Relaxed structures from a DFT study of Ti on Ga's site at the threading screw (c-type) dislocation in GaN (P63mc)

They can include metastable forms and reference structures, such as a clean host or a free molecule. Learned potentials proposed many of the starting structures, and made any amorphous part.

The defect in the dipole's cell (Ga335N336Ti, charge +1), relaxed in r2SCAN:
672
Lattice="17.5781 -19.2567 2.5678 20.6375 19.2567 -2.5087 0 0 10.3674" pbc="T T T"
N 15.378 13.304 -1.397
N 16.965 10.537 -1.341
N 23.313 10.564 -1.301
N 24.896 13.33 -1.294
N 20.139 10.553 -1.244
N 18.547 13.314 -1.196
N 21.722 13.325 -1.166
N 20.117 16.085 -0.96
N 23.294 16.094 -0.999
Ga 13.749 8.699 -0.919
Ga 26.511 8.745 -0.874
Ga 15.345 11.453 -0.804
Ga 15.341 5.95 -0.658
Ga 24.904 5.997 -0.655
Ga 16.938 8.704 -0.684
Ga 23.323 8.733 -0.659
Ga 24.923 11.482 -0.73
Ga 20.131 8.719 -0.595
Ga 18.535 11.459 -0.622
Ga 21.729 11.472 -0.598
Ga 16.936 14.206 -0.583
Ga 18.535 5.965 -0.505
Ga 21.722 5.982 -0.501
Ga 20.129 14.213 -0.468
Ga 23.323 14.224 -0.515
N 4.254 3.242 -0.261
Ga 16.945 3.213 -0.324
Ga 20.128 3.226 -0.268
Ga 23.293 3.247 -0.323
Ga 18.522 16.957 -0.257
Ga 21.709 16.965 -0.237
Ga 12.197 0.461 0.017
Ga 15.38 0.466 -0.008
Ga 18.559 0.469 0.01
Ga 21.723 0.481 0.027
Ga 24.857 0.509 0.018
N 32.789 3.204 -0.039
N 7.5 3.231 0.051
N 9.265 0.388 0.229
Ga 2.64 2.289 0.219
Ga 5.833 2.287 0.344
Ga 23.372 -2.269 0.395
Ga 34.464 2.262 0.351
N 28.247 -3.164 0.494
Ga 13.823 -2.285 0.479
N 9.055 5.952 0.497
N 31.218 5.958 0.487
Ga 26.551 -2.25 0.637
Ga 31.242 2.283 0.654
N 10.621 8.707 0.693
N 29.656 8.728 0.746
Ga 24.975 -5.022 0.79
N 8.948 -3.148 0.772
N 10.741 3.215 0.803
N 29.537 3.228 0.777
Ga 32.873 5.024 0.837
N 7.431 -5.927 0.918
Ga 12.244 -5.024 0.906
Ga 10.634 -2.244 0.934
Ga 9.053 2.385 0.866
Ga 7.397 5.032 0.866
N 12.222 5.946 0.969
N 28.058 5.974 0.964
N 13.792 8.699 1.037
Ga 10.653 -7.77 1.142
Ga 26.568 -7.784 1.081
N 31.37 -3.16 1.141
Ga 8.987 7.779 1.146
N 26.482 8.735 1.08
N 15.391 11.442 1.15
Ga 28.149 -5.003 1.193
N 24.899 11.497 1.225
N 5.815 -3.165 1.309
N 15.37 5.922 1.299
N 24.897 5.958 1.299
N 16.963 8.688 1.27
N 23.311 8.722 1.294
N 18.554 11.463 1.331
Ga 29.739 -7.791 1.445
Ga 9.065 -4.984 1.361
N 13.799 3.137 1.437
N 26.473 3.178 1.382
Ga 10.584 5.024 1.387
Ga 29.709 5.069 1.387
N 20.137 8.707 1.358
N 21.725 11.48 1.355
N 16.98 14.22 1.37
N 23.311 14.253 1.44
Ga 7.479 -7.768 1.501
N 34.52 -3.17 1.504
Ga 29.726 -2.21 1.549
N 18.548 5.934 1.45
N 21.725 5.949 1.453
Ga 12.163 7.786 1.534
N 20.14 14.236 1.485
N 16.968 3.166 1.633
N 23.319 3.186 1.633
Ga 28.11 7.822 1.568
Ga 13.756 10.535 1.644
Ga 31.326 -5.037 1.68
N 7.164 -0.373 1.655
N 20.145 3.181 1.688
Ga 26.522 10.574 1.722
N 18.554 16.993 1.696
N 21.719 17.002 1.717
Ga 5.878 -5.03 1.781
N 1.027 -0.409 1.839
N 4.167 -0.391 1.796
N 32.865 -0.375 1.831
N 28.231 0.368 1.765
Ga 15.345 7.782 1.838
Ga 15.372 13.254 1.834
Ga 7.399 -2.253 1.883
N 36.069 -0.411 1.898
N 15.411 0.394 1.948
Ga 28.085 2.295 1.925
Ga 13.749 5.027 1.867
Ga 26.516 5.066 1.851
Ga 24.924 7.818 1.863
Ga 16.95 10.526 1.889
Ga 23.332 10.563 1.929
Ga 24.93 13.321 1.934
N 12.249 0.288 1.973
N 18.584 0.418 1.966
N 21.767 0.426 1.984
N 24.965 0.418 1.979
Ga 18.541 7.791 1.999
Ga 21.733 7.808 2.008
Ga 20.14 10.547 1.987
Ga 18.548 13.282 2.033
Ga 32.905 -2.299 2.129
N 29.527 -0.274 2.074
Ga 12.228 2.218 2.051
Ga 16.945 5.042 2.1
Ga 23.326 5.064 2.102
Ga 21.736 13.303 2.064
N 18.616 -16.021 2.236
Ga 4.253 -2.279 2.179
N 2.626 2.352 2.174
Ga 20.137 5.053 2.17
Ga 23.328 16.058 2.228
N 15.4 -16.028 2.283
N 17.014 -2.338 2.279
N 20.205 -2.327 2.267
Ga 8.806 0.342 2.302
Ga 15.376 2.287 2.318
Ga 24.912 2.315 2.315
N 34.455 2.348 2.305
N 5.81 2.38 2.293
Ga 20.136 16.04 2.268
N 13.835 -2.364 2.431
N 23.408 -2.322 2.354
Ga 18.554 2.299 2.403
Ga 21.735 2.309 2.41
N 17.004 -13.29 2.489
N 20.216 -13.283 2.5
N 18.612 -5.073 2.484
N 21.811 -5.063 2.537
N 13.787 -13.298 2.639
N 18.61 -10.549 2.599
N 17.01 -7.816 2.626
N 20.214 -7.807 2.614
N 15.417 -5.083 2.582
N 26.641 -2.341 2.612
Ga 2.607 0.463 2.576
Ga 5.721 0.475 2.575
Ga 37.664 0.454 2.648
N 31.255 2.416 2.639
N 23.43 -13.287 2.684
N 15.402 -10.557 2.677
N 21.818 -10.545 2.678
N 25.009 -5.05 2.746
Ga 16.999 -0.455 2.701
Ga 20.172 -0.447 2.71
Ga 23.354 -0.436 2.746
Ga 34.491 0.447 2.653
Ga 31.371 0.538 2.672
Ga 17.024 -16.974 2.783
N 13.812 -7.82 2.792
N 23.415 -7.8 2.755
Ga 13.843 -0.461 2.751
Ga 26.551 -0.437 2.779
N 8.968 2.269 2.822
N 7.426 5.061 2.819
N 32.851 5.086 2.789
N 12.198 -10.544 2.909
N 25.019 -10.548 2.913
N 12.232 -5.094 2.858
N 10.679 -2.424 2.894
Ga 18.613 -14.22 3.046
N 26.604 -7.795 3.037
Ga 18.611 -3.204 2.98
Ga 21.795 -3.193 3.021
Ga 4.21 3.214 2.965
Ga 15.424 -14.227 3.109
Ga 21.799 -14.219 3.137
N 10.61 -7.775 3.099
Ga 15.441 -3.213 3.065
Ga 10.717 -0.537 3.103
N 9.034 7.769 3.104
Ga 17.02 -11.472 3.228
Ga 20.205 -11.465 3.232
Ga 17.026 -5.964 3.201
Ga 20.206 -5.954 3.182
N 28.202 -5.057 3.152
Ga 24.991 -3.173 3.201
Ga 32.907 3.208 3.192
Ga 15.431 -8.723 3.337
Ga 18.615 -8.714 3.252
Ga 21.798 -8.708 3.32
Ga 23.388 -5.945 3.314
N 9.012 -4.994 3.321
Ga 7.382 3.18 3.263
N 10.629 4.971 3.349
N 29.636 5.043 3.327
Ga 13.831 -11.472 3.381
Ga 23.388 -11.467 3.397
N 29.786 -7.796 3.402
Ga 13.853 -5.977 3.381
Ga 12.302 -3.242 3.361
Ga 24.976 -8.711 3.537
N 7.435 -7.756 3.458
N 29.927 -2.478 3.489
N 12.205 7.754 3.492
N 28.068 7.799 3.522
Ga 12.241 -8.706 3.569
Ga 26.556 -5.952 3.61
N 31.416 -5.085 3.629
N 13.791 10.531 3.6
Ga 10.654 -11.462 3.688
Ga 10.657 -5.934 3.725
N 5.847 -4.981 3.739
Ga 28.189 -3.235 3.722
Ga 8.982 5.926 3.722
Ga 31.307 5.953 3.719
N 26.488 10.565 3.677
N 7.432 -2.172 3.841
N 13.796 4.986 3.825
N 26.464 5.047 3.803
N 15.377 7.765 3.794
N 24.896 7.804 3.816
N 16.966 10.535 3.843
N 15.38 13.302 3.787
Ga 9.066 -8.691 3.906
Ga 28.15 -8.714 3.868
N 27.965 2.269 3.864
Ga 29.63 3.229 3.936
Ga 10.573 8.699 3.921
N 20.141 10.55 3.94
N 23.314 10.563 3.883
N 24.897 13.328 3.89
Ga 29.75 -5.97 4.033
Ga 9.082 -3.165 3.976
N 12.243 2.175 3.996
Ga 10.567 3.138 3.996
N 18.552 7.78 3.952
N 21.725 7.795 3.961
Ga 29.707 8.724 3.974
N 18.552 13.307 3.987
N 21.725 13.323 4.018
Ga 7.48 -5.928 4.145
N 32.996 -2.281 4.076
N 4.259 -2.233 4.135
Ga 29.727 -0.7 4.132
N 16.966 5.012 4.054
N 20.138 5.028 4.123
N 23.305 5.041 4.054
Ga 12.154 5.931 4.196
Ga 28.102 5.986 4.195
N 20.124 16.081 4.224
N 23.297 16.092 4.184
N 15.382 2.246 4.272
N 24.872 2.287 4.264
Ga 13.749 8.698 4.265
Ga 26.518 8.736 4.309
Ga 31.395 -3.308 4.392
N 18.556 2.265 4.356
N 21.724 2.276 4.363
Ga 15.345 11.45 4.38
Ga 5.9 -3.175 4.534
N 2.653 0.503 4.529
N 5.854 0.536 4.508
Ga 15.341 5.949 4.526
Ga 24.914 5.994 4.528
Ga 16.939 8.703 4.5
Ga 23.325 8.731 4.525
Ga 24.924 11.479 4.454
N 31.341 0.377 4.633
N 34.515 0.485 4.605
N 37.686 0.492 4.601
Ga 26.491 3.265 4.609
Ga 20.133 8.717 4.589
Ga 18.538 11.455 4.562
Ga 21.731 11.471 4.586
Ga 16.943 14.194 4.603
N 17.015 -16.917 4.738
Ga 34.539 -3.243 4.726
N 13.776 -0.511 4.707
N 16.975 -0.492 4.656
N 20.155 -0.483 4.663
N 23.311 -0.477 4.697
N 26.401 -0.474 4.734
Ga 13.741 3.199 4.66
Ga 18.536 5.964 4.679
Ga 21.726 5.981 4.683
Ga 20.132 14.211 4.716
Ga 23.324 14.222 4.669
N 18.599 -3.228 4.934
Ga 7.511 -0.403 4.894
N 4.258 3.243 4.922
Ga 16.948 3.213 4.86
Ga 20.134 3.226 4.916
Ga 23.312 3.248 4.86
Ga 18.53 16.953 4.926
Ga 21.712 16.964 4.947
N 18.609 -14.173 5
N 15.392 -3.235 5.021
N 21.804 -3.222 4.977
Ga 32.947 -0.54 5.044
Ga 4.265 -0.449 5.029
Ga 28.004 0.509 4.953
N 15.409 -14.178 5.063
N 21.806 -14.165 5.09
N 20.213 -5.964 5.136
Ga 1.069 -0.462 5.067
Ga 36.105 -0.476 5.124
N 10.466 -0.407 5.082
N 32.854 3.218 5.137
N 17.009 -11.442 5.181
N 20.212 -11.436 5.185
N 18.612 -8.703 5.205
N 17.006 -5.969 5.155
N 25.017 -3.215 5.161
Ga 12.197 0.461 5.201
Ga 15.381 0.466 5.176
Ga 18.561 0.47 5.194
Ga 21.728 0.483 5.21
Ga 24.869 0.515 5.196
N 7.501 3.232 5.235
N 13.806 -11.443 5.336
N 15.406 -8.707 5.291
N 21.818 -8.703 5.274
N 13.796 -5.966 5.337
N 23.421 -5.961 5.27
N 12.167 -3.209 5.324
N 23.415 -11.446 5.351
N 9.266 0.388 5.413
Ga 2.646 2.289 5.402
Ga 15.434 -16.057 5.506
Ga 18.613 -16.048 5.463
N 12.2 -8.705 5.525
N 25.019 -8.713 5.493
Ga 17.004 -2.286 5.508
Ga 20.19 -2.28 5.494
Ga 5.836 2.287 5.528
Ga 34.495 2.262 5.538
N 10.609 -11.466 5.645
N 26.622 -5.951 5.57
Ga 23.375 -2.266 5.578
Ga 17.02 -13.301 5.718
Ga 20.201 -13.294 5.729
N 10.591 -5.938 5.684
Ga 18.609 -5.037 5.714
N 28.25 -3.161 5.685
Ga 13.824 -2.285 5.663
Ga 31.346 2.159 5.709
N 9.056 5.953 5.681
N 31.238 5.956 5.675
Ga 18.612 -10.544 5.829
N 28.199 -8.724 5.826
Ga 20.206 -7.788 5.844
Ga 15.426 -5.04 5.812
Ga 21.796 -5.031 5.766
Ga 26.554 -2.241 5.819
Ga 13.842 -13.3 5.868
Ga 23.382 -13.3 5.91
Ga 15.429 -10.547 5.907
Ga 21.797 -10.542 5.907
N 9.021 -8.702 5.862
Ga 17.02 -7.792 5.857
N 29.659 3.168 5.891
N 10.622 8.708 5.877
N 29.662 8.725 5.931
Ga 13.835 -7.792 6.022
Ga 23.391 -7.787 5.984
N 29.791 -5.95 5.991
Ga 24.976 -5.02 5.974
N 8.948 -3.148 5.955
N 10.742 3.215 5.987
Ga 7.398 5.033 6.05
Ga 32.886 5.008 6.017
Ga 24.981 -10.553 6.14
Ga 12.244 -10.543 6.137
N 7.431 -5.927 6.102
Ga 12.244 -5.023 6.089
Ga 10.634 -2.244 6.118
Ga 9.055 2.385 6.051
N 28.083 5.951 6.149
N 12.223 5.947 6.153
N 13.793 8.7 6.221
Ga 10.653 -7.769 6.326
Ga 26.568 -7.783 6.265
N 31.379 -3.16 6.328
Ga 8.988 7.78 6.33
N 26.49 8.727 6.264
N 15.39 11.445 6.334
Ga 28.15 -5.005 6.377
N 24.901 11.495 6.409
Ga 9.065 -4.984 6.544
N 5.816 -3.165 6.493
Ga 29.734 4.997 6.511
N 15.371 5.922 6.482
N 24.906 5.955 6.484
N 16.963 8.69 6.454
N 20.138 8.707 6.543
N 23.314 8.721 6.479
N 18.553 11.465 6.516
N 21.726 11.48 6.539
Ga 29.739 -7.792 6.629
N 13.799 3.137 6.621
N 26.511 3.178 6.564
Ga 10.584 5.024 6.571
N 18.55 5.935 6.634
N 21.729 5.949 6.637
N 16.975 14.227 6.557
N 23.31 14.252 6.624
Ga 7.479 -7.768 6.685
N 34.538 -3.19 6.684
Ga 29.727 -2.221 6.73
Ga 12.163 7.787 6.718
Ga 28.121 7.804 6.739
N 20.138 14.238 6.669
N 7.166 -0.373 6.839
N 16.969 3.166 6.817
N 23.33 3.186 6.816
Ga 13.756 10.536 6.828
Ga 31.327 -5.041 6.863
N 28.198 0.371 6.938
N 20.149 3.181 6.871
Ga 26.524 10.568 6.904
N 18.546 16.996 6.88
N 21.715 17.003 6.902
Ga 5.878 -5.03 6.965
N 1.035 -0.411 7.022
N 4.171 -0.391 6.979
N 32.94 -0.426 7.011
Ga 26.529 5.061 7.027
Ga 15.345 7.783 7.022
Ga 24.929 7.815 7.044
Ga 15.369 13.257 7.019
Ga 7.4 -2.253 7.066
N 36.089 -0.415 7.082
N 15.411 0.394 7.132
N 18.584 0.419 7.149
Ga 28.155 2.309 7.055
Ga 13.75 5.027 7.051
Ga 16.95 10.528 7.073
Ga 23.333 10.562 7.113
Ga 24.93 13.32 7.117
N 12.25 0.289 7.156
N 21.767 0.427 7.167
N 24.963 0.418 7.159
Ga 12.229 2.218 7.235
Ga 18.541 7.792 7.182
Ga 21.735 7.807 7.191
Ga 20.139 10.548 7.171
Ga 18.544 13.287 7.218
Ga 21.735 13.304 7.247
Ga 32.933 -2.33 7.317
N 29.495 -0.208 7.271
Ga 16.946 5.042 7.283
Ga 23.331 5.063 7.284
N 18.625 -16.02 7.418
Ga 4.254 -2.279 7.363
N 2.633 2.352 7.358
Ga 20.139 5.053 7.354
Ga 23.325 16.058 7.412
N 15.421 -16.027 7.461
N 17.014 -2.338 7.462
N 20.205 -2.326 7.45
N 23.408 -2.321 7.537
Ga 8.808 0.343 7.486
Ga 15.377 2.287 7.501
Ga 24.931 2.316 7.485
N 34.502 2.342 7.496
N 5.813 2.38 7.477
Ga 20.131 16.043 7.452
N 13.835 -2.363 7.615
Ga 18.556 2.3 7.586
Ga 21.741 2.31 7.592
N 17.009 -13.288 7.673
N 20.219 -13.282 7.683
N 18.612 -5.072 7.668
N 21.811 -5.063 7.72
N 31.474 2.209 7.651
N 13.796 -13.295 7.826
N 18.612 -10.548 7.782
N 17.011 -7.815 7.81
N 20.214 -7.807 7.798
N 15.418 -5.083 7.765
N 26.638 -2.336 7.796
Ti 31.328 0.441 7.792
Ga 34.513 0.441 7.839
Ga 2.612 0.463 7.76
Ga 5.723 0.475 7.759
Ga 37.674 0.453 7.831
N 23.431 -13.286 7.867
N 15.404 -10.555 7.861
N 21.819 -10.544 7.862
N 23.415 -7.799 7.938
N 25.009 -5.049 7.929
Ga 13.843 -0.461 7.934
Ga 17 -0.455 7.885
Ga 20.172 -0.447 7.893
Ga 23.353 -0.433 7.928
Ga 17.037 -16.974 7.965
N 13.812 -7.82 7.976
N 12.232 -5.094 8.041
Ga 26.54 -0.432 7.96
N 8.969 2.269 8.006
N 7.427 5.062 8.003
N 32.846 5.059 7.978
N 12.2 -10.544 8.094
N 25.02 -10.547 8.096
N 10.679 -2.424 8.078
Ga 4.213 3.215 8.149
Ga 18.617 -14.22 8.23
N 26.604 -7.793 8.221
Ga 15.441 -3.213 8.249
Ga 18.611 -3.204 8.163
Ga 21.795 -3.192 8.204
Ga 15.43 -14.227 8.291
Ga 21.8 -14.219 8.321
N 10.611 -7.775 8.283
N 28.202 -5.055 8.335
Ga 10.717 -0.537 8.287
N 9.034 7.769 8.288
Ga 17.021 -11.471 8.411
Ga 20.206 -11.465 8.416
Ga 18.615 -8.713 8.436
Ga 17.026 -5.963 8.385
Ga 20.206 -5.953 8.366
Ga 24.99 -3.171 8.384
Ga 7.384 3.181 8.447
Ga 32.934 3.182 8.367
Ga 15.432 -8.722 8.521
Ga 21.798 -8.707 8.504
Ga 23.388 -5.944 8.497
N 9.011 -4.994 8.505
Ga 12.302 -3.242 8.545
N 10.629 4.972 8.532
N 29.621 5.031 8.486
Ga 13.833 -11.473 8.564
Ga 23.388 -11.466 8.58
N 7.436 -7.758 8.642
N 29.786 -7.795 8.585
Ga 13.853 -5.977 8.565
Ga 24.976 -8.711 8.72
N 29.92 -2.455 8.667
N 12.205 7.754 8.676
N 28.064 7.811 8.698
Ga 12.241 -8.707 8.753
Ga 26.556 -5.951 8.794
N 31.412 -5.08 8.812
N 13.791 10.531 8.784
Ga 10.657 -11.47 8.873
Ga 10.657 -5.934 8.908
N 5.846 -4.982 8.923
Ga 28.181 -3.232 8.903
Ga 8.982 5.926 8.905
Ga 31.3 5.935 8.897
N 26.487 10.569 8.859
N 7.431 -2.173 9.025
N 27.896 2.236 9.028
N 13.796 4.986 9.008
N 26.458 5.043 8.989
N 15.376 7.765 8.978
N 24.895 7.805 8.999
Ga 9.067 -8.694 9.089
Ga 28.15 -8.713 9.052
N 18.552 7.781 9.135
N 21.724 7.796 9.144
Ga 10.573 8.7 9.104
Ga 29.748 -5.97 9.218
Ga 9.081 -3.166 9.16
N 12.242 2.175 9.18
Ga 10.567 3.138 9.179
N 16.965 5.012 9.237
N 23.3 5.04 9.237
Ga 29.708 8.724 9.157
Ga 7.48 -5.929 9.329
N 32.979 -2.265 9.271
N 4.257 -2.233 9.319
Ga 29.33 3.383 9.306
N 20.136 5.028 9.307
Ga 29.695 -0.698 9.366
N 24.839 2.275 9.438
Ga 12.154 5.932 9.38
Ga 28.071 6.025 9.381
N 15.38 2.246 9.455
N 18.552 2.264 9.539
N 21.713 2.274 9.545
Ga 31.385 -3.304 9.575
Ga 5.899 -3.175 9.718
N 2.648 0.502 9.713
N 5.852 0.536 9.691
N 31.294 0.462 9.748
N 16.974 -0.493 9.84
N 20.152 -0.484 9.847
N 34.49 0.485 9.797
N 37.674 0.493 9.786
Ga 13.74 3.199 9.843
Ga 26.425 3.26 9.801
N 17.032 -16.918 9.922
Ga 34.526 -3.23 9.916
N 13.775 -0.511 9.89
N 23.303 -0.482 9.881
N 26.389 -0.478 9.918
N 18.597 -3.229 10.118
Ga 7.509 -0.403 10.078
N 15.413 -14.179 10.247
N 18.612 -14.173 10.185
N 15.391 -3.236 10.205
N 21.801 -3.224 10.161
Ga 32.893 -0.495 10.231
Ga 4.262 -0.448 10.213
Ga 27.975 0.511 10.17
N 21.808 -14.164 10.274
N 17.005 -5.97 10.339
N 20.212 -5.965 10.32
N 25.012 -3.217 10.344
Ga 1.062 -0.46 10.251
Ga 36.09 -0.475 10.308
N 10.465 -0.407 10.266
N 17.009 -11.441 10.365
N 20.212 -11.436 10.369
N 18.611 -8.703 10.389
N 13.803 -11.451 10.52
N 23.415 -11.446 10.535
N 15.404 -8.71 10.475
N 21.817 -8.703 10.458
N 13.795 -5.968 10.521
N 23.419 -5.962 10.454
N 12.166 -3.209 10.508
Ga 18.621 -16.048 10.648
Ga 15.456 -16.057 10.693
N 12.198 -8.71 10.71
N 25.019 -8.714 10.677
Ga 17.003 -2.286 10.691
Ga 20.188 -2.282 10.678
N 10.605 -11.48 10.831
N 26.621 -5.952 10.753
Ga 17.022 -13.3 10.902
Ga 20.202 -13.293 10.913
N 10.591 -5.939 10.868
Ga 18.608 -5.038 10.898
Ga 21.794 -5.032 10.95
Ga 13.84 -13.308 11.048
Ga 18.612 -10.544 11.013
N 9.022 -8.703 11.045
N 28.199 -8.724 11.01
Ga 17.019 -7.794 11.04
Ga 20.205 -7.788 11.028
Ga 15.425 -5.041 10.996
Ga 23.383 -13.3 11.094
Ga 15.426 -10.55 11.09
Ga 21.797 -10.542 11.091
Ga 13.833 -7.794 11.206
Ga 23.391 -7.787 11.167
N 29.791 -5.949 11.175
Ga 24.981 -10.553 11.324
Ga 12.241 -10.55 11.32
